Relaxed point defects in Co3Ga (P63/mmc)

Each is one defect in a periodic cell, named by the atoms that it adds and removes. Nearby atoms may have rearranged, and its site needn't be the most stable one. Unless it was free, the lattice is the bulk crystal's, which may come from another functional.

Cu in place of one Co atom (Co47CuGa16, net moment 76.5 μB), relaxed in r2SCAN:
64
Lattice="-2.5177 4.3608 8.2947 2.5177 -4.3608 8.2947 10.0708 0 0" pbc="T T T"
Co 1.244 -0.718 3.105
Co 3.797 -0.712 3.107
Co 6.281 -0.712 3.101
Co 8.838 -0.715 3.102
Co 0.01 1.431 3.103
Co 5.031 1.434 3.102
Ga 2.517 1.474 3.1
Ga 7.557 1.462 3.113
Ga 2.517 -1.43 5.184
Co 5.039 -1.432 5.177
Ga 7.561 -1.431 5.182
Co 10.073 -1.432 5.182
Co 1.24 0.746 5.202
Co 3.795 0.746 5.198
Co 6.28 0.741 5.201
Co 8.835 0.744 5.205
Co 1.245 -0.734 7.243
Co 3.792 -0.716 7.228
Co 6.286 -0.72 7.229
Co 8.838 -0.735 7.243
Co 2.528 -2.93 7.268
Ga 5.035 -2.886 7.272
Co 7.549 -2.927 7.268
Ga 10.075 -2.898 7.257
Ga 2.52 1.426 7.259
Ga 7.556 1.421 7.259
Co 0.004 1.463 7.258
Co 5.039 1.464 7.259
Co -1.273 3.642 7.266
Co 1.278 3.649 7.265
Co 3.763 3.649 7.271
Co 6.32 3.646 7.27
Co 3.774 -3.684 9.333
Co 6.317 -3.688 9.333
Co 8.808 -3.635 9.333
Co 11.346 -3.632 9.333
Ga 2.537 -1.477 9.333
Ga 7.545 -1.475 9.333
Cu 5.04 -1.43 9.332
Co 10.075 -1.431 9.333
Co 1.255 0.701 9.333
Co 3.793 0.729 9.333
Co 6.284 0.727 9.333
Co 8.823 0.702 9.333
Ga 0.006 2.904 9.333
Co 2.521 2.883 9.333
Ga 5.041 2.934 9.333
Co 7.559 2.885 9.333
Co 1.244 -0.734 11.423
Co 3.792 -0.717 11.439
Co 6.285 -0.72 11.437
Co 8.837 -0.735 11.422
Ga 2.52 1.426 11.408
Ga 7.556 1.421 11.407
Co 0.004 1.463 11.407
Co 5.039 1.463 11.407
Ga 2.518 -1.43 13.482
Co 5.039 -1.433 13.489
Ga 7.561 -1.431 13.484
Co 10.073 -1.433 13.485
Co 1.241 0.746 13.466
Co 3.795 0.746 13.467
Co 6.28 0.74 13.464
Co 8.836 0.744 13.461

Cu in place of one Ga atom (Co48CuGa15, net moment 79.4 μB), relaxed in r2SCAN:
64
Lattice="-2.5177 4.3608 8.2947 2.5177 -4.3608 8.2947 10.0708 0 0" pbc="T T T"
Co 1.263 -0.711 3.103
Co 3.808 -0.708 3.108
Co 6.289 -0.726 3.108
Co 8.817 -0.71 3.108
Co -0.022 1.437 3.091
Co 5.034 1.437 3.111
Ga 2.498 1.474 3.115
Ga 7.551 1.452 3.123
Ga 7.558 -1.452 5.186
Ga 2.52 -1.444 5.194
Co 5.028 -1.444 5.189
Co 10.085 -1.444 5.169
Co 1.225 0.717 5.189
Co 3.781 0.722 5.195
Co 6.279 0.716 5.214
Co 8.833 0.735 5.203
Ga 10.068 -2.909 7.247
Co 2.495 -2.924 7.28
Ga 5.016 -2.887 7.257
Co 7.552 -2.924 7.26
Co 1.232 -0.733 7.275
Co 3.797 -0.712 7.272
Co 6.292 -0.725 7.255
Co 8.826 -0.737 7.263
Ga 2.525 1.429 7.259
Co 0.01 1.459 7.265
Co 5.042 1.45 7.257
Ga 7.563 1.458 7.26
Co -1.255 3.65 7.268
Co 3.771 3.635 7.263
Co 1.29 3.653 7.264
Co 6.3 3.65 7.263
Co 3.751 -3.594 9.333
Co 6.304 -3.631 9.333
Co 8.82 -3.639 9.333
Co 11.387 -3.605 9.333
Ga 7.555 -1.466 9.333
Cu 2.526 -1.442 9.333
Co 5.01 -1.429 9.333
Co 10.113 -1.423 9.333
Co 1.271 0.703 9.333
Co 3.791 0.693 9.333
Co 6.297 0.713 9.333
Co 8.836 0.728 9.333
Ga 0.015 2.933 9.333
Co 2.532 2.906 9.333
Ga 5.057 2.911 9.333
Co 7.58 2.907 9.334
Co 1.232 -0.733 11.391
Co 3.798 -0.712 11.394
Co 6.292 -0.725 11.411
Co 8.826 -0.738 11.403
Ga 2.525 1.429 11.407
Co 0.011 1.459 11.402
Co 5.042 1.45 11.409
Ga 7.563 1.458 11.407
Ga 7.559 -1.452 13.48
Ga 2.521 -1.443 13.472
Co 5.028 -1.444 13.477
Co 10.085 -1.444 13.496
Co 1.225 0.716 13.477
Co 3.781 0.722 13.471
Co 6.279 0.716 13.452
Co 8.832 0.735 13.462

Pt in place of one Co atom (Co47Ga16Pt, net moment 76.4 μB), relaxed in r2SCAN:
64
Lattice="-2.5177 4.3608 8.2947 2.5177 -4.3608 8.2947 10.0708 0 0" pbc="T T T"
Co 1.243 -0.719 3.112
Co 3.781 -0.713 3.113
Co 6.294 -0.709 3.097
Co 8.843 -0.711 3.096
Co 0.002 1.43 3.119
Co 5.043 1.423 3.119
Ga 7.561 1.469 3.116
Ga 2.516 1.456 3.157
Ga 2.499 -1.426 5.177
Co 5.037 -1.417 5.166
Ga 7.582 -1.436 5.17
Co 10.077 -1.429 5.184
Co 6.287 0.733 5.19
Co 8.836 0.736 5.202
Co 1.236 0.76 5.218
Co 3.795 0.764 5.208
Ga 5.035 -2.912 7.225
Ga 10.077 -2.896 7.25
Co 1.247 -0.731 7.242
Co 3.761 -0.704 7.195
Co 6.313 -0.718 7.19
Co 8.838 -0.741 7.239
Ga 7.563 1.423 7.248
Co 2.519 -2.937 7.252
Co 7.56 -2.948 7.253
Ga 2.513 1.449 7.259
Co -0.005 1.456 7.26
Co 5.047 1.46 7.263
Co -1.275 3.639 7.26
Co 1.257 3.646 7.261
Co 3.783 3.649 7.277
Co 6.326 3.646 7.276
Co 3.704 -3.732 9.332
Co 6.371 -3.736 9.333
Co 8.816 -3.637 9.327
Co 11.332 -3.626 9.327
Ga 2.499 -1.475 9.334
Pt 5.039 -1.487 9.336
Ga 7.58 -1.48 9.332
Co 10.076 -1.44 9.331
Co 1.249 0.707 9.331
Co 8.834 0.702 9.332
Co 3.766 0.768 9.332
Co 6.312 0.765 9.333
Ga 0.003 2.902 9.336
Co 2.529 2.881 9.329
Ga 5.041 2.938 9.336
Co 7.549 2.874 9.33
Co 1.245 -0.728 11.423
Co 8.837 -0.736 11.424
Ga 2.512 1.445 11.404
Ga 7.564 1.429 11.415
Co -0.004 1.46 11.407
Co 5.045 1.466 11.405
Co 3.76 -0.699 11.472
Co 6.315 -0.71 11.477
Ga 2.497 -1.427 13.489
Co 5.038 -1.409 13.504
Ga 7.585 -1.435 13.498
Co 10.077 -1.431 13.481
Co 6.289 0.737 13.474
Co 8.836 0.736 13.463
Co 1.235 0.759 13.45
Co 3.792 0.765 13.459

Pt in place of one Ga atom (Co48Ga15Pt, net moment 79.8 μB), relaxed in r2SCAN:
64
Lattice="-2.5177 4.3608 8.2947 2.5177 -4.3608 8.2947 10.0708 0 0" pbc="T T T"
Co 1.275 -0.717 3.093
Co 3.805 -0.711 3.1
Co 6.279 -0.716 3.108
Co 8.802 -0.716 3.113
Co -0.012 1.403 3.122
Co 5.038 1.435 3.108
Ga 2.507 1.474 3.115
Ga 7.554 1.454 3.121
Ga 7.533 -1.465 5.185
Ga 2.544 -1.438 5.189
Co 5.039 -1.438 5.185
Co 10.076 -1.435 5.163
Co 1.246 0.719 5.186
Co 3.792 0.723 5.185
Co 6.295 0.727 5.209
Co 8.832 0.722 5.208
Co 2.505 -2.958 7.25
Ga 10.071 -2.907 7.25
Co 1.208 -0.712 7.25
Co 3.82 -0.702 7.239
Ga 5.025 -2.887 7.256
Co 7.555 -2.926 7.263
Co 6.298 -0.72 7.252
Co 8.816 -0.74 7.258
Ga 2.53 1.434 7.256
Co 0.016 1.463 7.279
Co 5.043 1.453 7.252
Ga 7.566 1.461 7.27
Co -1.243 3.643 7.279
Co 3.762 3.645 7.263
Co 6.285 3.644 7.258
Co 1.287 3.65 7.271
Co 11.362 -3.66 9.333
Co 3.775 -3.647 9.333
Co 6.298 -3.636 9.333
Co 8.812 -3.634 9.333
Ga 7.567 -1.466 9.333
Pt 2.532 -1.446 9.333
Co 5.07 -1.43 9.333
Co 10.064 -1.413 9.333
Co 1.247 0.731 9.333
Co 3.814 0.745 9.333
Co 6.279 0.718 9.333
Co 8.805 0.718 9.334
Ga -0.007 2.903 9.333
Co 2.518 2.911 9.333
Ga 5.031 2.926 9.333
Co 7.542 2.905 9.334
Co 1.209 -0.712 11.416
Co 3.821 -0.701 11.426
Co 6.298 -0.72 11.413
Co 8.816 -0.741 11.408
Ga 2.53 1.434 11.409
Co 0.017 1.463 11.387
Co 5.043 1.453 11.413
Ga 7.567 1.461 11.396
Ga 7.533 -1.465 13.48
Ga 2.545 -1.438 13.477
Co 5.04 -1.438 13.481
Co 10.076 -1.434 13.503
Co 1.246 0.719 13.48
Co 3.792 0.723 13.481
Co 6.295 0.727 13.458
Co 8.831 0.722 13.458

Pd in place of one Co atom (Co47Ga16Pd, net moment 76.5 μB), relaxed in r2SCAN:
64
Lattice="-2.5177 4.3608 8.2947 2.5177 -4.3608 8.2947 10.0708 0 0" pbc="T T T"
Co 1.246 -0.716 3.112
Co 3.784 -0.71 3.116
Co 6.29 -0.709 3.099
Co 8.841 -0.71 3.096
Co 0.008 1.435 3.11
Co 5.034 1.433 3.114
Ga 2.516 1.466 3.15
Ga 7.56 1.469 3.117
Ga 2.499 -1.429 5.18
Co 5.038 -1.42 5.168
Ga 7.583 -1.438 5.17
Co 10.078 -1.432 5.184
Co 6.287 0.732 5.189
Co 8.839 0.735 5.199
Co 1.238 0.757 5.215
Co 3.793 0.763 5.209
Ga 5.035 -2.904 7.232
Co 1.246 -0.731 7.243
Co 3.76 -0.703 7.198
Co 6.311 -0.718 7.191
Co 8.84 -0.74 7.239
Ga 7.566 1.422 7.246
Co 2.525 -2.934 7.26
Co 7.551 -2.945 7.261
Ga 10.073 -2.898 7.25
Co -0.005 1.455 7.258
Ga 2.513 1.454 7.257
Co 5.052 1.453 7.268
Co -1.274 3.64 7.259
Co 3.784 3.649 7.278
Co 6.328 3.648 7.277
Co 1.253 3.651 7.26
Co 3.706 -3.736 9.333
Co 6.37 -3.739 9.333
Co 8.814 -3.632 9.327
Co 11.331 -3.624 9.328
Ga 2.51 -1.472 9.332
Pd 5.039 -1.492 9.335
Ga 7.57 -1.476 9.332
Co 10.075 -1.442 9.331
Co 1.252 0.708 9.33
Co 8.833 0.701 9.333
Co 3.771 0.764 9.33
Co 6.309 0.759 9.334
Ga 0.004 2.898 9.336
Co 2.527 2.881 9.327
Ga 5.04 2.941 9.335
Co 7.55 2.873 9.332
Co 1.242 -0.729 11.421
Co 8.836 -0.734 11.424
Ga 2.511 1.442 11.404
Ga 7.566 1.431 11.417
Co -0.002 1.461 11.409
Co 5.045 1.463 11.4
Co 3.761 -0.696 11.466
Co 6.313 -0.705 11.473
Ga 2.497 -1.43 13.487
Co 5.039 -1.408 13.502
Ga 7.585 -1.438 13.5
Co 10.077 -1.432 13.479
Co 6.289 0.733 13.475
Co 8.836 0.734 13.467
Co 1.237 0.754 13.453
Co 3.791 0.759 13.461

Pd in place of one Ga atom (Co48Ga15Pd, net moment 79.6 μB), relaxed in r2SCAN:
64
Lattice="-2.5177 4.3608 8.2947 2.5177 -4.3608 8.2947 10.0708 0 0" pbc="T T T"
Co 1.265 -0.72 3.101
Co 3.794 -0.717 3.104
Co 6.272 -0.72 3.109
Co 8.802 -0.716 3.108
Co -0.023 1.399 3.119
Co 5.03 1.431 3.109
Ga 2.494 1.472 3.108
Ga 7.551 1.452 3.122
Ga 7.558 -1.451 5.184
Ga 2.529 -1.447 5.193
Co 5.038 -1.446 5.186
Co 10.088 -1.442 5.158
Co 1.233 0.712 5.184
Co 3.784 0.725 5.186
Co 6.279 0.718 5.21
Co 8.831 0.736 5.211
Co 2.494 -2.962 7.25
Ga 10.068 -2.909 7.246
Co 1.2 -0.72 7.25
Co 3.818 -0.703 7.237
Ga 5.012 -2.889 7.26
Co 7.548 -2.93 7.259
Co 6.3 -0.724 7.25
Co 8.817 -0.741 7.26
Ga 2.522 1.424 7.26
Co 0.009 1.455 7.267
Co 5.04 1.457 7.25
Ga 7.563 1.46 7.26
Co -1.253 3.641 7.267
Co 1.276 3.644 7.265
Co 3.754 3.641 7.259
Co 6.284 3.645 7.26
Co 11.368 -3.654 9.332
Co 3.768 -3.65 9.332
Co 6.294 -3.64 9.332
Co 8.806 -3.637 9.332
Ga 7.567 -1.471 9.332
Pd 2.531 -1.446 9.332
Co 5.063 -1.429 9.332
Co 10.073 -1.411 9.332
Co 1.241 0.728 9.332
Co 3.812 0.739 9.332
Co 6.276 0.716 9.332
Co 8.804 0.724 9.332
Ga -0.008 2.902 9.332
Co 2.512 2.91 9.332
Ga 5.028 2.928 9.332
Co 7.547 2.901 9.332
Co 1.2 -0.72 11.414
Co 3.818 -0.703 11.427
Co 6.3 -0.724 11.413
Co 8.817 -0.741 11.403
Ga 2.522 1.424 11.403
Co 0.009 1.455 11.396
Co 5.04 1.457 11.413
Ga 7.563 1.46 11.403
Ga 7.558 -1.451 13.479
Ga 2.529 -1.447 13.47
Co 5.038 -1.446 13.478
Co 10.088 -1.442 13.505
Co 1.233 0.712 13.479
Co 3.784 0.725 13.478
Co 6.279 0.718 13.453
Co 8.831 0.736 13.452

Si in place of one Co atom (Co47Ga16Si, net moment 75 μB), relaxed in r2SCAN:
64
Lattice="-2.5177 4.3608 8.2947 2.5177 -4.3608 8.2947 10.0708 0 0" pbc="T T T"
Co 1.222 -0.693 3.094
Co 3.789 -0.729 3.11
Co 6.302 -0.736 3.114
Co 8.808 -0.744 3.113
Co 0.005 1.438 3.104
Co 5.059 1.425 3.125
Ga 7.55 1.441 3.105
Ga 2.556 1.456 3.148
Ga 7.522 -1.491 5.188
Ga 2.538 -1.437 5.184
Co 5.026 -1.442 5.17
Co 10.073 -1.447 5.177
Co 1.258 0.731 5.202
Co 3.794 0.698 5.192
Co 6.302 0.706 5.178
Co 8.828 0.708 5.19
Ga 5.069 -2.908 7.222
Co 7.575 -2.936 7.247
Co 8.828 -0.733 7.247
Co 2.521 -2.922 7.268
Ga 10.069 -2.919 7.265
Co 3.781 -0.754 7.277
Co 1.234 -0.719 7.259
Co 6.285 -0.746 7.266
Ga 2.532 1.448 7.267
Co 5.042 1.409 7.254
Ga 7.546 1.427 7.271
Co -0.004 1.468 7.275
Co 1.271 3.632 7.259
Co 3.783 3.626 7.259
Co 6.288 3.616 7.26
Co -1.296 3.665 7.278
Co 8.802 -3.665 9.333
Co 11.341 -3.657 9.333
Co 6.268 -3.552 9.333
Co 3.861 -3.526 9.333
Ga 2.437 -1.428 9.334
Ga 7.622 -1.422 9.335
Co 10.059 -1.44 9.333
Si 5.032 -1.218 9.334
Co 6.324 0.729 9.332
Co 8.853 0.737 9.333
Co 1.243 0.766 9.333
Co 3.76 0.752 9.332
Ga -0.009 2.937 9.333
Ga 5.07 2.864 9.334
Co 2.521 2.951 9.333
Co 7.577 2.95 9.333
Co 3.783 -0.756 11.39
Co 1.234 -0.72 11.408
Co 6.287 -0.742 11.403
Co 8.83 -0.732 11.42
Ga 2.535 1.446 11.397
Co 5.046 1.407 11.414
Ga 7.547 1.426 11.394
Co -0.003 1.469 11.39
Ga 7.523 -1.491 13.478
Ga 2.538 -1.437 13.482
Co 5.026 -1.441 13.493
Co 10.073 -1.447 13.49
Co 1.258 0.731 13.462
Co 3.792 0.699 13.47
Co 6.301 0.707 13.486
Co 8.829 0.708 13.476

Si in place of one Ga atom (Co48Ga15Si, net moment 77.8 μB), relaxed in r2SCAN:
64
Lattice="-2.5177 4.3608 8.2947 2.5177 -4.3608 8.2947 10.0708 0 0" pbc="T T T"
Co 0.008 1.471 3.033
Co 1.243 -0.727 3.123
Co 3.785 -0.722 3.127
Co 6.29 -0.724 3.115
Co 8.838 -0.729 3.111
Co 5.036 1.449 3.115
Ga 2.527 1.452 3.117
Ga 7.55 1.452 3.109
Ga 7.538 -1.458 5.187
Ga 2.553 -1.433 5.233
Co 5.041 -1.44 5.179
Co 10.083 -1.427 5.205
Co 1.243 0.724 5.185
Co 3.791 0.725 5.179
Co 6.289 0.724 5.169
Co 8.834 0.721 5.171
Co 1.263 3.636 7.237
Co 2.527 -2.887 7.336
Ga 5.039 -2.907 7.25
Co 7.548 -2.909 7.256
Ga 10.07 -2.908 7.262
Co 1.281 -0.729 7.336
Co 3.781 -0.725 7.332
Co 6.284 -0.702 7.262
Co 8.822 -0.704 7.263
Co -0.013 1.431 7.254
Co 5.052 1.432 7.262
Ga 2.52 1.456 7.25
Ga 7.555 1.454 7.269
Co -1.285 3.634 7.254
Co 3.773 3.631 7.256
Co 6.319 3.632 7.263
Co 3.784 -3.61 9.332
Co 6.32 -3.648 9.329
Co 8.789 -3.647 9.327
Co 11.333 -3.607 9.332
Si 2.52 -1.452 9.336
Co 5.014 -1.466 9.333
Co 10.096 -1.464 9.332
Ga 7.557 -1.42 9.334
Co 1.284 0.721 9.332
Co 3.755 0.714 9.333
Co 6.264 0.709 9.338
Co 8.855 0.709 9.336
Ga -0.023 2.894 9.33
Co 2.519 2.936 9.329
Ga 5.066 2.893 9.334
Co 7.559 2.953 9.337
Co 1.277 -0.729 11.328
Co 3.778 -0.726 11.337
Co 6.286 -0.701 11.406
Co 8.824 -0.703 11.406
Co -0.008 1.44 11.417
Co 5.054 1.434 11.406
Ga 2.521 1.462 11.412
Ga 7.557 1.456 11.403
Ga 2.523 -1.45 13.436
Ga 7.542 -1.464 13.482
Co 5.024 -1.43 13.475
Co 10.077 -1.432 13.465
Co 1.248 0.715 13.479
Co 3.791 0.705 13.475
Co 6.303 0.732 13.502
Co 8.841 0.724 13.5

Fe in place of one Co atom (Co47FeGa16, net moment 79.4 μB), relaxed in r2SCAN:
64
Lattice="-2.5177 4.3608 8.2947 2.5177 -4.3608 8.2947 10.0708 0 0" pbc="T T T"
Co 1.239 -0.731 3.113
Co 3.796 -0.736 3.119
Co 6.288 -0.727 3.115
Co 8.812 -0.731 3.109
Co 0.014 1.445 3.085
Ga 2.526 1.419 3.116
Co 5.039 1.444 3.115
Ga 7.561 1.461 3.101
Ga 7.533 -1.469 5.179
Ga 2.538 -1.447 5.196
Co 5.035 -1.439 5.181
Co 10.071 -1.438 5.2
Co 1.243 0.71 5.177
Co 3.79 0.711 5.17
Co 6.297 0.728 5.158
Co 8.824 0.717 5.168
Co -0.004 1.438 7.248
Ga 2.51 1.467 7.25
Co 1.278 3.625 7.25
Co 2.531 -2.916 7.283
Ga 5.043 -2.942 7.253
Co 7.556 -2.917 7.253
Ga 10.078 -2.899 7.268
Co 1.261 -0.702 7.278
Co 3.779 -0.725 7.267
Co 6.291 -0.719 7.251
Co 8.807 -0.701 7.257
Co 5.034 1.407 7.258
Ga 7.555 1.469 7.25
Co -1.278 3.63 7.255
Co 3.771 3.633 7.253
Co 6.294 3.63 7.26
Co 11.311 -3.664 9.332
Co 3.789 -3.646 9.332
Co 6.309 -3.634 9.332
Co 8.809 -3.646 9.332
Ga 2.461 -1.464 9.332
Fe 5.027 -1.396 9.332
Ga 7.59 -1.421 9.332
Co 10.05 -1.446 9.332
Co 1.24 0.742 9.332
Co 3.762 0.72 9.332
Co 6.29 0.73 9.332
Co 8.837 0.752 9.332
Ga -0.001 2.905 9.332
Co 2.518 2.93 9.332
Ga 5.04 2.888 9.332
Co 7.557 2.944 9.332
Co 1.261 -0.702 11.385
Co 3.779 -0.725 11.396
Co 6.291 -0.719 11.412
Co 8.807 -0.701 11.406
Co -0.004 1.438 11.415
Co 5.034 1.407 11.405
Ga 2.51 1.467 11.414
Ga 7.555 1.469 11.413
Ga 7.533 -1.469 13.484
Ga 2.538 -1.447 13.467
Co 5.035 -1.439 13.482
Co 10.071 -1.438 13.463
Co 1.243 0.71 13.486
Co 3.79 0.711 13.493
Co 6.297 0.728 13.505
Co 8.824 0.717 13.495

Fe in place of one Ga atom (Co48FeGa15, net moment 82.1 μB), relaxed in r2SCAN:
64
Lattice="-2.5177 4.3608 8.2947 2.5177 -4.3608 8.2947 10.0708 0 0" pbc="T T T"
Co 1.247 -0.728 3.105
Co 3.788 -0.72 3.101
Co 6.288 -0.721 3.095
Co 8.823 -0.727 3.1
Co -0.001 1.442 3.073
Co 5.038 1.445 3.095
Ga 2.497 1.466 3.102
Ga 7.574 1.465 3.105
Ga 2.519 -1.453 5.202
Ga 7.552 -1.454 5.184
Co 5.034 -1.446 5.183
Co 10.072 -1.439 5.184
Co 1.249 0.721 5.184
Co 3.782 0.722 5.183
Co 6.287 0.723 5.184
Co 8.825 0.72 5.184
Co 2.517 -2.919 7.295
Ga 5.015 -2.894 7.266
Co 7.555 -2.916 7.273
Ga 10.091 -2.895 7.263
Co 1.248 -0.722 7.295
Co 3.787 -0.721 7.29
Co 6.287 -0.716 7.263
Co 8.817 -0.718 7.268
Co -0.007 1.444 7.263
Ga 2.519 1.43 7.266
Co 5.041 1.442 7.263
Ga 7.55 1.452 7.268
Co -1.27 3.632 7.263
Co 1.27 3.64 7.267
Co 3.77 3.64 7.273
Co 6.305 3.634 7.268
Co 3.752 -3.621 9.332
Co 6.297 -3.637 9.332
Co 8.811 -3.635 9.332
Co 11.355 -3.618 9.332
Fe 2.519 -1.453 9.332
Co 5.006 -1.439 9.332
Ga 7.549 -1.449 9.332
Co 10.097 -1.44 9.332
Co 1.258 0.7 9.332
Co 3.774 0.694 9.332
Co 6.27 0.713 9.332
Co 8.835 0.715 9.332
Ga 0 2.907 9.332
Co 2.517 2.911 9.332
Ga 5.037 2.902 9.332
Co 7.555 2.933 9.332
Co 1.248 -0.722 11.368
Co 3.787 -0.721 11.374
Co 6.287 -0.716 11.4
Co 8.817 -0.718 11.395
Co -0.007 1.444 11.4
Ga 2.519 1.43 11.397
Co 5.041 1.442 11.4
Ga 7.55 1.452 11.395
Ga 2.519 -1.453 13.461
Ga 7.552 -1.454 13.479
Co 5.034 -1.446 13.48
Co 10.072 -1.439 13.479
Co 1.249 0.721 13.479
Co 3.782 0.722 13.48
Co 6.287 0.723 13.479
Co 8.825 0.72 13.479

In in place of one Co atom (Co47Ga16In, net moment 75.1 μB), relaxed in r2SCAN:
64
Lattice="-2.5177 4.3608 8.2947 2.5177 -4.3608 8.2947 10.0708 0 0" pbc="T T T"
Co 1.226 -0.744 3.116
Co 3.788 -0.74 3.121
Co 6.292 -0.722 3.111
Co 8.82 -0.743 3.102
Co 0.016 1.443 3.081
Co 5.032 1.441 3.114
Ga 7.565 1.456 3.094
Ga 2.52 1.385 3.18
Ga 7.543 -1.49 5.15
Co 6.304 0.718 5.144
Ga 2.523 -1.456 5.18
Co 10.071 -1.457 5.198
Co 5.031 -1.449 5.166
Co 1.221 0.701 5.195
Co 3.796 0.706 5.176
Co 8.822 0.708 5.161
Ga 5.037 -2.976 7.189
Co 3.721 -0.708 7.188
Co 6.351 -0.715 7.166
Co 8.824 -0.704 7.23
Ga 2.495 1.476 7.246
Ga 7.56 1.456 7.247
Co 1.27 3.621 7.247
Co 2.534 -2.918 7.288
Co 7.549 -2.92 7.254
Ga 10.083 -2.904 7.275
Co 1.243 -0.699 7.268
Co -0.018 1.449 7.253
Co 5.034 1.394 7.271
Co -1.291 3.617 7.252
Co 3.775 3.639 7.257
Co 6.302 3.618 7.266
Co 3.794 -3.677 9.332
Co 6.344 -3.672 9.332
Co 11.326 -3.661 9.332
Co 8.811 -3.641 9.332
Ga 2.384 -1.447 9.332
Ga 7.676 -1.395 9.332
Co 10.057 -1.444 9.332
In 5.035 -1.33 9.332
Co 8.862 0.741 9.332
Co 1.23 0.756 9.332
Co 3.705 0.834 9.332
Co 6.355 0.832 9.332
Ga -0.014 2.898 9.332
Co 2.511 2.937 9.332
Ga 5.056 2.912 9.332
Co 7.571 2.946 9.332
Co 1.243 -0.699 11.395
Co 8.824 -0.704 11.433
Co -0.018 1.449 11.41
Co 5.034 1.394 11.392
Ga 2.495 1.476 11.417
Ga 7.56 1.456 11.416
Co 3.721 -0.708 11.475
Co 6.351 -0.715 11.498
Ga 2.523 -1.456 13.483
Ga 7.543 -1.49 13.514
Co 10.071 -1.457 13.465
Co 5.031 -1.449 13.498
Co 1.221 0.701 13.468
Co 3.796 0.706 13.487
Co 6.304 0.718 13.519
Co 8.822 0.708 13.502

In in place of one Ga atom (Co48Ga15In, net moment 77.8 μB), relaxed in r2SCAN:
64
Lattice="-2.5177 4.3608 8.2947 2.5177 -4.3608 8.2947 10.0708 0 0" pbc="T T T"
Co 1.271 -0.724 3.115
Co 3.806 -0.71 3.104
Co 6.288 -0.713 3.103
Co 8.809 -0.725 3.112
Co 0.006 1.38 3.148
Co 5.044 1.441 3.103
Ga 2.49 1.481 3.105
Ga 7.594 1.477 3.106
Co 5.052 -1.451 5.169
Ga 7.542 -1.456 5.178
Co 10.068 -1.457 5.164
Ga 2.543 -1.439 5.167
Co 1.263 0.74 5.188
Co 3.788 0.74 5.169
Co 6.304 0.732 5.179
Co 8.834 0.718 5.196
Co 2.518 -2.965 7.202
Co 1.209 -0.697 7.202
Co 3.819 -0.702 7.185
Co 6.29 -0.706 7.239
Co 5.051 1.44 7.239
Ga 5.049 -2.896 7.277
Co 7.552 -2.911 7.264
Ga 10.055 -2.917 7.267
Co 8.806 -0.72 7.252
Co -0.004 1.442 7.262
Ga 2.535 1.459 7.277
Ga 7.549 1.451 7.287
Co -1.27 3.636 7.262
Co 1.265 3.637 7.275
Co 3.773 3.634 7.264
Co 6.297 3.625 7.252
Co 3.809 -3.705 9.341
Co 11.303 -3.707 9.335
Co 6.314 -3.639 9.334
Co 8.8 -3.641 9.333
In 2.523 -1.45 9.337
Co 5.117 -1.432 9.342
Ga 7.553 -1.419 9.328
Co 9.994 -1.44 9.335
Co 1.214 0.79 9.341
Co 3.836 0.787 9.342
Ga -0.024 2.893 9.338
Co 2.523 2.927 9.334
Ga 5.066 2.89 9.328
Co 6.286 0.722 9.362
Co 8.822 0.722 9.361
Co 7.554 2.918 9.361
Co 1.198 -0.685 11.442
Co 3.853 -0.683 11.445
Co 6.302 -0.729 11.408
Co 8.812 -0.731 11.407
Ga 2.528 1.416 11.399
Co 0.009 1.462 11.409
Co 5.038 1.461 11.407
Ga 7.551 1.452 11.393
Ga 7.546 -1.462 13.473
Ga 2.526 -1.449 13.474
Co 5.031 -1.433 13.508
Co 10.074 -1.43 13.491
Co 1.273 0.724 13.483
Co 3.792 0.712 13.508
Co 6.288 0.723 13.49
Co 8.807 0.726 13.459

V in place of one Co atom (Co47Ga16V, net moment 77.7 μB), relaxed in r2SCAN:
64
Lattice="-2.5177 4.3608 8.2947 2.5177 -4.3608 8.2947 10.0708 0 0" pbc="T T T"
Co 1.244 -0.736 3.123
Co 3.788 -0.749 3.117
Co 6.283 -0.716 3.098
Co 8.823 -0.709 3.114
Ga 2.517 1.424 3.107
Ga 7.556 1.448 3.099
Co 0.008 1.451 3.108
Co 5.029 1.455 3.082
Ga 2.499 -1.468 5.185
Co 5.043 -1.425 5.198
Ga 7.576 -1.45 5.165
Co 10.067 -1.44 5.188
Co 1.265 0.72 5.173
Co 3.792 0.714 5.163
Co 6.291 0.732 5.156
Co 8.823 0.728 5.169
Co 3.762 -0.725 7.236
Co 6.312 -0.721 7.231
Ga 7.534 1.475 7.246
Co 2.525 -2.907 7.273
Ga 5.037 -2.941 7.257
Co 7.55 -2.9 7.285
Ga 10.075 -2.919 7.268
Co 1.24 -0.698 7.259
Co 8.837 -0.698 7.255
Co 0.002 1.446 7.26
Co 5.042 1.397 7.286
Ga 2.544 1.47 7.25
Co -1.273 3.616 7.257
Co 1.271 3.608 7.26
Co 3.759 3.646 7.275
Co 6.308 3.65 7.268
Co 3.764 -3.663 9.326
Co 6.306 -3.675 9.329
Co 8.83 -3.657 9.331
Co 11.348 -3.651 9.333
Ga 2.486 -1.412 9.334
V 5.045 -1.386 9.329
Ga 7.605 -1.446 9.335
Co 10.085 -1.444 9.333
Co 6.324 0.743 9.332
Co 8.832 0.741 9.333
Co 1.244 0.755 9.34
Co 3.77 0.751 9.337
Ga 0.005 2.901 9.334
Co 2.518 2.933 9.336
Ga 5.031 2.886 9.326
Co 7.555 2.924 9.332
Co 1.245 -0.697 11.406
Co 3.765 -0.721 11.43
Co 6.306 -0.715 11.431
Co 8.835 -0.694 11.407
Co 5.047 1.409 11.381
Co 0.004 1.45 11.408
Ga 2.544 1.47 11.422
Ga 7.539 1.479 11.414
Ga 2.507 -1.468 13.487
Ga 7.559 -1.463 13.505
Co 5.042 -1.427 13.468
Co 10.061 -1.433 13.471
Co 1.27 0.719 13.497
Co 3.8 0.716 13.502
Co 6.295 0.725 13.505
Co 8.817 0.709 13.491
